Relaxed point defects in FeSi (P213)

Each is one defect in a periodic cell, named by the atoms that it adds and removes. Nearby atoms may have rearranged, and its site needn't be the most stable one. Unless it was free, the lattice is the bulk crystal's, which may come from another functional.

One Fe vacancy (Fe39Si40, net moment 2.2 μB), relaxed in r2SCAN:
79
Lattice="-4.4415 8.7839 -0.07 8.8829 4.3919 -0.035 -4.4415 0.07 -8.9998" pbc="T T T"
Si -1.82 4.042 -8.569
Si 2.634 4.064 -8.578
Si -1.815 8.432 -8.618
Si 2.629 8.428 -8.612
Si -6.292 8.503 -8.585
Fe 0.469 9.326 -8.571
Fe -3.977 4.985 -8.522
Fe 0.46 4.975 -8.514
Fe -3.975 9.355 -8.546
Fe -0.493 11.549 -7.381
Si -2.774 1.734 -7.339
Fe -0.506 2.72 -7.265
Fe -4.905 2.75 -7.268
Si 1.88 6.216 -7.267
Fe -4.91 7.127 -7.337
Fe -0.466 7.131 -7.328
Si -2.593 10.608 -7.276
Si 1.798 10.662 -7.303
Si -2.603 6.207 -7.233
Si -4.82 4.853 -6.356
Si 4.104 4.902 -6.443
Si -4.81 9.233 -6.372
Si -0.378 9.305 -6.416
Fe -2.673 3.92 -6.269
Fe 1.75 3.963 -6.256
Si -0.376 4.876 -6.336
Fe -2.67 8.347 -6.294
Fe -7.117 8.382 -6.303
Fe 1.734 8.351 -6.292
Fe -1.743 1.749 -5.082
Fe -1.756 6.13 -5.065
Fe 2.683 6.106 -5.078
Fe -1.762 10.506 -5.093
Fe 2.679 10.504 -5.122
Si 0.389 11.455 -5.081
Si -4.035 7.032 -5.023
Si 0.403 7.039 -5.002
Si 4.835 7.04 -5.023
Si 0.435 2.643 -4.949
Si 2.626 12.801 -4.171
Si -1.816 4.021 -4.088
Si 2.636 4.006 -4.075
Si -1.817 8.396 -4.105
Si 2.626 8.396 -4.115
Fe -3.974 9.314 -4.054
Fe 0.459 9.331 -4.055
Fe -3.986 4.925 -4.025
Fe 0.461 4.924 -4.012
Fe 4.91 4.93 -4.029
Fe -0.467 2.703 -2.795
Fe 3.975 2.689 -2.794
Si -2.591 6.164 -2.76
Si 1.851 6.176 -2.755
Fe -4.907 7.105 -2.832
Fe -0.463 7.096 -2.822
Fe 3.982 7.093 -2.831
Si 1.841 10.567 -2.785
Si 1.846 1.747 -2.653
Si 6.284 6.166 -2.74
Si -0.404 9.225 -1.853
Si 4.075 9.232 -1.871
Si -0.352 0.452 -1.801
Fe -2.673 3.917 -1.771
Fe 6.214 3.909 -1.76
Si -0.373 4.831 -1.824
Si 4.071 4.824 -1.843
Fe -2.703 8.256 -1.771
Fe 1.749 8.31 -1.797
Fe 1.743 3.91 -1.75
Fe -1.76 6.089 -0.566
Fe 2.68 6.072 -0.576
Fe 7.156 6.078 -0.572
Fe 2.688 10.48 -0.599
Fe 2.68 1.723 -0.486
Si 4.849 2.618 -0.469
Si 0.398 7.016 -0.51
Si 4.85 7.008 -0.522
Si 4.843 11.386 -0.486
Si 0.439 2.559 -0.376

One Si vacancy (Fe40Si39, net moment 2.2 μB), relaxed in r2SCAN:
79
Lattice="-4.4415 8.7839 -0.07 8.8829 4.3919 -0.035 -4.4415 0.07 -8.9998" pbc="T T T"
Si -1.845 4.039 -8.585
Si 2.588 4.043 -8.564
Si -1.823 8.444 -8.61
Si 2.628 8.428 -8.605
Si -6.213 8.504 -8.578
Fe 0.462 9.341 -8.56
Fe -3.99 4.973 -8.503
Fe 0.443 4.956 -8.515
Fe -3.979 9.379 -8.55
Fe -3.937 0.559 -8.423
Fe -0.458 11.562 -7.373
Fe -4.902 2.719 -7.271
Fe -0.556 2.702 -7.25
Si -2.592 6.224 -7.254
Fe -4.912 7.109 -7.33
Fe -0.466 7.145 -7.332
Si -2.6 10.617 -7.269
Si 1.837 10.598 -7.284
Si 1.837 6.213 -7.245
Si -4.84 9.238 -6.396
Si -0.381 9.28 -6.383
Fe -2.689 3.947 -6.288
Fe 1.746 3.959 -6.25
Si -4.843 4.866 -6.325
Si -0.379 4.873 -6.343
Si 4.065 4.911 -6.294
Fe -2.691 8.342 -6.297
Fe 1.747 8.343 -6.289
Fe -7.137 8.356 -6.332
Fe -1.761 1.745 -5.074
Fe -1.766 6.131 -5.074
Fe -1.762 10.526 -5.099
Fe 2.664 10.51 -5.097
Fe 2.658 6.132 -5.048
Si -4.047 7.037 -5.019
Si 0.389 7.046 -5.009
Si 4.863 7.013 -5.03
Si 0.4 11.447 -5.044
Si 0.412 2.653 -4.948
Si 2.617 12.786 -4.154
Si -1.821 4.017 -4.086
Si 2.621 4.015 -4.072
Si -1.823 8.415 -4.118
Si 2.619 8.398 -4.106
Fe -3.993 9.306 -4.073
Fe 0.455 9.331 -4.053
Fe -3.984 4.927 -4.02
Fe 0.451 4.933 -4.016
Fe 4.895 4.917 -4.015
Fe -0.476 2.718 -2.784
Fe 3.964 2.692 -2.773
Fe -4.904 7.095 -2.829
Fe -0.483 7.104 -2.832
Fe 3.987 7.098 -2.836
Si 1.847 10.567 -2.774
Si 1.804 1.795 -2.743
Si -2.601 6.176 -2.747
Si 1.839 6.192 -2.749
Si 6.279 6.179 -2.748
Si -0.354 9.221 -1.87
Si 4.054 9.223 -1.868
Si -0.381 0.451 -1.821
Fe -2.685 3.92 -1.757
Fe 1.738 3.923 -1.766
Fe 6.195 3.922 -1.766
Si -0.385 4.846 -1.834
Si 4.056 4.84 -1.838
Fe -2.684 8.319 -1.777
Fe 1.758 8.307 -1.785
Fe 2.684 1.711 -0.58
Fe -1.762 6.095 -0.562
Fe 2.674 6.086 -0.568
Fe 7.13 6.075 -0.557
Fe 2.684 10.492 -0.591
Si 4.864 2.63 -0.454
Si 0.395 7.02 -0.51
Si 4.843 6.998 -0.514
Si 4.849 11.376 -0.546
Si 0.424 2.62 -0.435
